Relaxed structures from a DFT study of interstitial O in amorphous In-Ga oxide (In:Ga = 1:5)

They can include metastable forms and reference structures, such as a clean host or a free molecule. Learned potentials proposed many of the starting structures, and made any amorphous part.

A periodic cell (Ga60In12O109, charge -2), relaxed in HSE06:
181
Lattice="13.1346 0 0 0 13.1346 0 0 0 13.1346" pbc="T T T"
O 6.664 9.642 0.138
O 4.021 9.844 0.056
O 9.458 1.792 0.216
Ga 0.597 6.502 0.367
O 1.054 12.701 0.462
Ga 10.571 7.518 0.647
O 9.395 9.034 0.818
O 7.824 4.442 0.853
O 11.784 10.852 0.865
O 8.779 11.549 1.071
Ga 3.166 2.143 1.172
Ga 0.079 3.366 1.152
O 4.496 7.27 1.159
O 1.796 7.698 1.152
O 6.88 0.677 1.333
In 6.41 2.957 1.472
O 0.161 5.178 1.568
In 5.349 9.139 1.704
O 3.494 0.422 1.849
Ga 10.15 2.162 1.825
Ga 5.192 12.823 1.813
O 4.383 3.257 1.942
O 9.974 6.289 1.926
O 1.556 2.557 1.961
O 2.094 10.628 2.048
Ga 2.006 12.441 1.993
O 11.863 2.624 2.09
O 11.656 8.169 2.219
Ga 8.255 12.873 2.203
Ga 8.717 5.046 2.309
Ga 8.573 10.133 2.316
O 5.35 11.102 2.435
Ga 3.144 7.222 2.492
Ga 11.753 9.974 2.515
O 7.318 8.861 2.801
O 9.623 0.72 2.947
O 9.542 3.548 2.943
O 2.662 5.5 2.988
O 10.153 10.427 3.332
Ga 10.798 7.104 3.443
O 4.325 8.428 3.423
O 1.281 0.111 3.498
O 6.726 3.019 3.546
Ga 3.843 4.154 3.514
O 7.838 11.604 3.526
Ga 1.643 9.829 3.577
O 5.591 0.182 3.675
In 0.698 5.401 3.661
O 7.744 5.831 3.673
Ga 1.318 2.022 3.761
O 1.796 8.005 3.886
O 12.947 10.117 3.886
O 11.808 5.764 4.115
Ga 7.805 7.666 4.128
Ga 6.087 11.562 4.098
In 11.187 3.751 4.207
O 0.166 3.425 4.305
O 2.938 2.778 4.38
O 9.574 7.997 4.42
Ga 6.665 4.591 4.548
O 4.981 5.138 4.471
Ga 9.865 0.64 4.826
In 6.293 1.506 5.082
Ga 4.941 8.643 5.131
O 11.235 1.828 5.159
Ga 9.887 10.35 5.156
O 1.93 10.742 5.173
O 5.097 10.528 5.323
Ga 1.544 12.596 5.268
O 8.37 1.537 5.491
O 6.595 7.883 5.493
O 1.172 1.37 5.65
O 1.144 5.964 5.623
Ga 1.984 7.587 5.694
O 9.775 12.186 5.718
O 3.284 0.024 5.891
O 9.875 4.363 5.859
Ga 0.042 10.185 5.867
Ga 3.121 1.987 6.089
O 11.358 9.588 6.057
O 6.369 12.635 6.123
Ga 12.768 2.206 6.219
O 3.739 7.733 6.205
O 13.051 12.041 6.153
O 4.898 2.416 6.33
O 7.195 4.043 6.259
O 8.463 9.952 6.282
Ga 4.613 12.016 6.431
Ga 8.76 3.04 6.479
O 0.973 8.718 6.766
O 12.4 3.852 7.02
Ga -0.001 5.565 7.02
O 9.205 7.214 7.021
O 11.66 6.66 7.096
In 8.092 11.86 7.066
Ga 10.098 5.604 7.198
Ga 10.73 8.275 7.161
O 3.865 5.126 7.438
In 7.519 8.332 7.455
O 2.208 2.831 7.574
In 5.633 3.998 7.68
O 12.504 1.323 7.847
Ga 4.415 6.93 7.804
Ga 12.815 12.563 7.909
O 9.47 2.307 8.009
O 5.515 8.633 8.024
O 4.471 11.533 8.179
O 6.658 1.927 8.278
O 6.074 6.057 8.27
Ga 2.462 4.505 8.393
O 1.134 5.773 8.373
O 13.037 10.401 8.38
O 1.406 12.793 8.501
Ga 1.238 9.124 8.625
O 10.291 9.213 8.733
O 3.597 0.805 8.771
Ga 1.872 1.452 8.785
In 11.408 2.93 8.786
O 10.107 4.794 8.822
O 7.388 10.483 8.764
Ga 5.571 10.247 8.89
O 8.456 12.772 8.887
O 11.351 12.219 9.018
Ga 8.236 1.453 9.072
O 3.16 7.412 9.102
Ga 5.135 1.596 9.272
Ga 2.885 11.91 9.288
O 2.63 10.033 9.373
Ga 11.535 10.408 9.386
O 8.027 7.558 9.493
O 4.992 3.409 9.704
O 0.585 7.975 9.947
Ga 6.606 6.51 9.975
O 1.046 2.135 10.23
O 12.291 4.243 10.195
O 2.359 4.645 10.233
Ga 9.572 8.197 10.241
Ga 8.212 11.381 10.248
Ga 10.852 5.367 10.44
Ga 1.845 6.537 10.359
O 11.091 7.175 10.396
Ga 3.847 8.591 10.409
O 10.89 1.773 10.564
O 4.955 10.107 10.604
Ga 11.112 13.105 10.635
O 5.389 0.648 10.78
O 8.187 1.791 10.878
O 5.302 7.389 10.943
O 7.079 5.002 10.971
O 2.603 12.551 11.022
Ga 0.784 3.946 11.058
O 11.543 9.896 11.159
O 9.713 12.088 11.229
O 8.766 9.535 11.299
Ga 5.557 3.874 11.417
Ga 12.634 8.41 11.366
O 7.022 11.795 11.544
O 2.749 7.801 11.649
O 12.591 12.652 11.627
Ga 9.649 2.58 11.72
O 9.766 4.434 11.724
Ga 3.968 0.267 11.856
In 1.049 0.931 11.939
O 0.856 5.757 11.855
In 6.967 0.647 12.203
Ga 5.535 10.738 12.286
Ga 8.2 5.478 12.424
O 9.338 7.033 12.356
O 0.819 9.733 12.363
O 4.589 4.924 12.487
O 3.019 1.692 12.55
O 6.082 2.534 12.624
O 0.337 2.895 12.568
Ga 5.105 6.62 12.687
Ga 7.95 8.433 12.741
In 10.049 10.717 12.732
O 12.22 7.474 12.906
Ga 0.057 11.325 12.854
O 6.96 6.876 13
O 5.03 12.447 13.046
Ga 2.402 9.021 13.051

A periodic cell (Ga60In12O108), relaxed in r2SCAN:
180
Lattice="13.1346 0 0 0 13.1346 0 0 0 13.1346" pbc="T T T"
Ga 2.435 9.236 0.228
O 6.732 9.635 0.22
O 4.107 9.992 0.238
O 9.454 1.833 0.262
Ga 0.635 6.553 0.379
O 1.086 12.667 0.444
Ga 10.524 7.557 0.709
O 9.431 9.069 0.77
O 11.813 10.858 0.832
O 7.729 4.569 0.929
O 8.763 11.586 1.061
Ga 3.181 2.136 1.189
Ga 0.099 3.405 1.169
O 1.869 7.704 1.22
O 4.649 7.238 1.25
O 6.929 0.728 1.379
In 6.437 2.934 1.544
O 0.203 5.217 1.572
In 5.417 9.165 1.827
O 3.509 0.404 1.85
Ga 10.164 2.191 1.868
O 4.396 3.282 1.922
Ga 5.231 12.853 1.876
O 1.555 2.541 1.962
O 10.015 6.283 1.975
O 2.074 10.523 1.957
Ga 2.038 12.391 1.967
O 11.867 2.716 2.143
O 11.689 8.176 2.234
Ga 8.596 10.122 2.262
Ga 8.298 12.884 2.252
Ga 8.714 5.09 2.382
Ga 11.776 9.991 2.485
O 5.378 11.135 2.523
Ga 3.229 7.181 2.555
O 7.365 8.857 2.845
O 9.67 0.742 2.981
O 9.506 3.561 2.98
O 2.701 5.464 2.979
O 10.177 10.465 3.282
O 1.328 0.058 3.475
Ga 3.895 4.14 3.534
Ga 10.85 7.128 3.483
O 4.318 8.446 3.507
O 6.708 3.076 3.621
Ga 1.68 9.754 3.556
O 7.885 11.608 3.568
O 5.629 0.229 3.71
In 0.744 5.431 3.683
Ga 1.363 1.995 3.754
O 7.772 5.873 3.757
O 12.996 10.123 3.838
O 1.802 7.936 3.925
In 11.21 3.776 4.205
O 11.856 5.79 4.177
Ga 7.852 7.703 4.213
Ga 6.142 11.608 4.179
O 3.005 2.731 4.358
O 0.218 3.415 4.367
O 4.973 5.199 4.497
O 9.631 8.051 4.451
Ga 6.66 4.655 4.627
Ga 9.906 0.683 4.862
In 6.308 1.549 5.141
Ga 9.89 10.396 5.101
O 1.986 10.701 5.129
O 11.269 1.874 5.203
Ga 4.949 8.65 5.226
Ga 1.605 12.565 5.247
O 5.15 10.524 5.393
O 8.396 1.561 5.538
O 1.227 1.343 5.626
O 6.608 7.875 5.562
O 1.207 5.934 5.669
Ga 2.024 7.572 5.748
O 9.83 12.214 5.732
Ga 0.054 10.194 5.792
O 9.912 4.389 5.888
O 3.323 13.128 5.926
O 11.378 9.627 5.992
Ga 3.15 1.963 6.082
O 13.093 12.042 6.104
O 6.391 12.653 6.144
Ga 12.862 2.292 6.176
O 7.217 4.105 6.336
O 3.741 7.788 6.344
O 8.492 9.978 6.267
O 4.9 2.442 6.398
Ga 8.786 3.076 6.511
Ga 4.649 11.997 6.488
O 0.949 8.722 6.762
Ga 0.022 5.617 7.043
O 9.215 7.236 6.981
O 12.458 3.902 7.067
Ga 10.732 8.31 7.06
In 8.14 11.893 7.062
Ga 10.108 5.635 7.224
O 11.683 6.703 7.172
O 2.184 2.852 7.521
O 3.914 5.19 7.461
In 7.553 8.391 7.483
O 12.639 1.371 7.832
In 5.666 4.019 7.775
Ga 12.816 12.572 7.85
O 9.495 2.325 8.048
Ga 4.456 6.968 7.957
O 5.542 8.622 8.1
O 6.651 1.962 8.32
Ga 2.501 4.487 8.338
O 1.249 5.903 8.345
O 12.983 10.457 8.337
O 4.5 11.532 8.254
O 1.386 12.783 8.507
O 6.029 6.037 8.563
Ga 1.127 9.187 8.584
Ga 1.745 1.478 8.719
O 10.326 9.24 8.673
O 3.531 0.835 8.803
In 11.451 2.942 8.774
O 7.415 10.464 8.778
O 10.104 4.825 8.857
O 8.435 12.8 8.901
Ga 5.601 10.231 8.972
O 11.323 12.277 8.954
Ga 8.233 1.486 9.101
Ga 5.102 1.603 9.294
Ga 2.929 12.059 9.287
O 3.312 7.389 9.398
O 8.125 7.505 9.45
O 2.518 10.114 9.376
Ga 11.511 10.474 9.38
O 4.945 3.402 9.752
O 0.675 8.036 10.006
Ga 9.622 8.268 10.131
O 1.003 2.123 10.233
O 12.36 4.315 10.154
O 2.328 4.57 10.173
Ga 1.786 6.439 10.193
Ga 6.779 6.488 10.158
Ga 8.22 11.424 10.24
Ga 10.903 5.386 10.434
Ga 3.479 8.935 10.454
O 10.981 1.784 10.57
O 11.041 7.2 10.57
Ga 11.153 13.109 10.606
O 4.952 10.06 10.684
O 5.409 0.631 10.781
O 8.233 1.783 10.923
Ga 0.803 3.917 11.068
O 7.139 4.896 11.074
O 11.587 9.916 11.141
O 2.65 12.511 11.074
O 8.782 9.53 11.239
O 9.749 12.088 11.2
Ga 12.652 8.417 11.415
Ga 5.488 3.922 11.458
O 7.045 11.774 11.571
O 12.633 12.633 11.579
Ga 9.738 2.509 11.738
O 6.222 7.483 11.662
O 9.91 4.383 11.773
O 0.952 5.85 11.832
Ga 3.999 0.281 11.894
In 1.077 0.925 11.942
O 3.123 7.951 11.95
In 6.964 0.671 12.245
O 4.431 5.161 12.194
Ga 8.346 5.196 12.429
O 0.899 9.714 12.387
Ga 5.574 10.762 12.37
Ga 7.76 8.44 12.455
O 3.034 1.716 12.552
O 0.333 2.916 12.582
Ga 4.606 6.887 12.579
O 8.916 6.948 12.59
O 6.036 2.598 12.664
In 10.048 10.731 12.732
Ga 0.069 11.313 12.811
O 12.184 7.461 12.937
O 5.119 12.517 13.09
